Relaxed structures from a DFT study of the aqueous cleavage of the Si-O bond of Si(NHSiH3)2(OH)-OSiH3 (a cluster model of silicon oxynitride) by water; 3 further explicit waters

They can include metastable forms and fragments. Learned potentials proposed many of the starting structures.

The reactants' complex (20 H, 2 N, 6 O and 4 Si atoms, singlet), relaxed in B3LYP-D4 in a continuum of water:
32
pbc="F F F"
O 0.787 1.44 0.694
Si -0.109 0.093 0.986
N -0.415 -0.23 2.637
Si -1.951 -0.224 3.437
N 0.643 -1.257 0.265
Si 0.485 -2.905 0.764
O -1.601 0.428 0.39
Si -2.683 0.071 -0.793
O 0.393 0.967 -3.34
O 3.304 1.048 -0.082
O 2.366 -0.459 -2.133
O -0.048 2.919 -1.478
H 1.754 1.33 0.469
H 0.393 -0.425 3.229
H -2.906 -1.166 2.801
H -2.59 1.118 3.439
H -1.724 -0.642 4.843
H 1.221 -1.094 -0.567
H 1.261 -3.216 1.995
H -0.934 -3.243 1.043
H 0.987 -3.77 -0.333
H -3.721 -0.842 -0.258
H -3.319 1.33 -1.245
H -2.001 -0.579 -1.94
H 1.67 0.047 -2.63
H 0.162 1.679 -2.689
H 3.727 1.858 -0.406
H -0.397 0.409 -3.394
H 3.076 0.527 -0.894
H 2.946 -0.846 -2.805
H 0.195 2.448 -0.646
H -0.973 3.185 -1.358

The products' complex (20 H, 2 N, 6 O and 4 Si atoms, singlet), relaxed in B3LYP-D4 in a continuum of water:
32
pbc="F F F"
O 0.361 -0.072 0.835
Si 0.235 -0.881 -0.604
N 1.213 -2.259 -0.322
Si 2.035 -2.745 1.123
N -1.368 -1.341 -0.992
Si -2.272 -2.668 -0.348
O -1.479 1.868 0.848
Si -3.076 1.496 0.602
O -0.166 3.575 -0.685
O 2.199 2.237 -1.111
O 2.687 1.303 1.384
O 0.711 0.076 -1.848
H -0.31 0.65 0.955
H 1.325 -2.896 -1.113
H 1.105 -2.877 2.274
H 2.662 -4.063 0.857
H 3.098 -1.786 1.524
H -1.848 -0.764 -1.684
H -1.892 -2.887 1.07
H -3.719 -2.353 -0.435
H -2.038 -3.945 -1.076
H -3.341 0.248 1.351
H -3.366 1.302 -0.84
H -3.95 2.581 1.118
H -1.027 2.543 0.256
H 1.879 0.745 1.286
H 2.951 2.602 -1.601
H 0.703 3.15 -0.888
H 2.543 1.97 -0.219
H 3.414 0.67 1.482
H 1.325 0.825 -1.652
H -0.595 3.698 -1.546

An intermediate (20 H, 2 N, 6 O and 4 Si atoms, singlet), relaxed in B3LYP-D4 in a continuum of water:
32
pbc="F F F"
O -0.797 0.928 1.149
Si -0.085 -0.545 0.651
N -0.68 -2.1 1.16
Si -1.845 -3.066 0.338
N 1.281 -0.416 -0.509
Si 1.079 -0.869 -2.187
O -1.186 -0.588 -0.739
Si -2.469 0.215 -1.326
O 2.648 1.694 2.121
O -0.235 3.239 -0.164
O 2.067 2.101 -0.334
O 1.026 -0.403 2.059
H -0.485 1.21 2.021
H -0.318 -2.485 2.03
H -1.439 -3.507 -1.021
H -2.026 -4.301 1.157
H -3.188 -2.44 0.213
H 2.167 -0.744 -0.118
H 2.458 -0.941 -2.751
H 0.353 0.168 -2.956
H 0.454 -2.192 -2.416
H -3.022 -0.551 -2.475
H -2.102 1.571 -1.822
H -3.553 0.384 -0.322
H 2.298 2.347 2.747
H 2.368 2.076 0.652
H -0.714 3.316 -1.004
H 1.209 2.659 -0.349
H -0.595 2.423 0.272
H 1.739 1.111 -0.489
H 1.557 -1.194 2.231
H 2.035 0.898 2.182
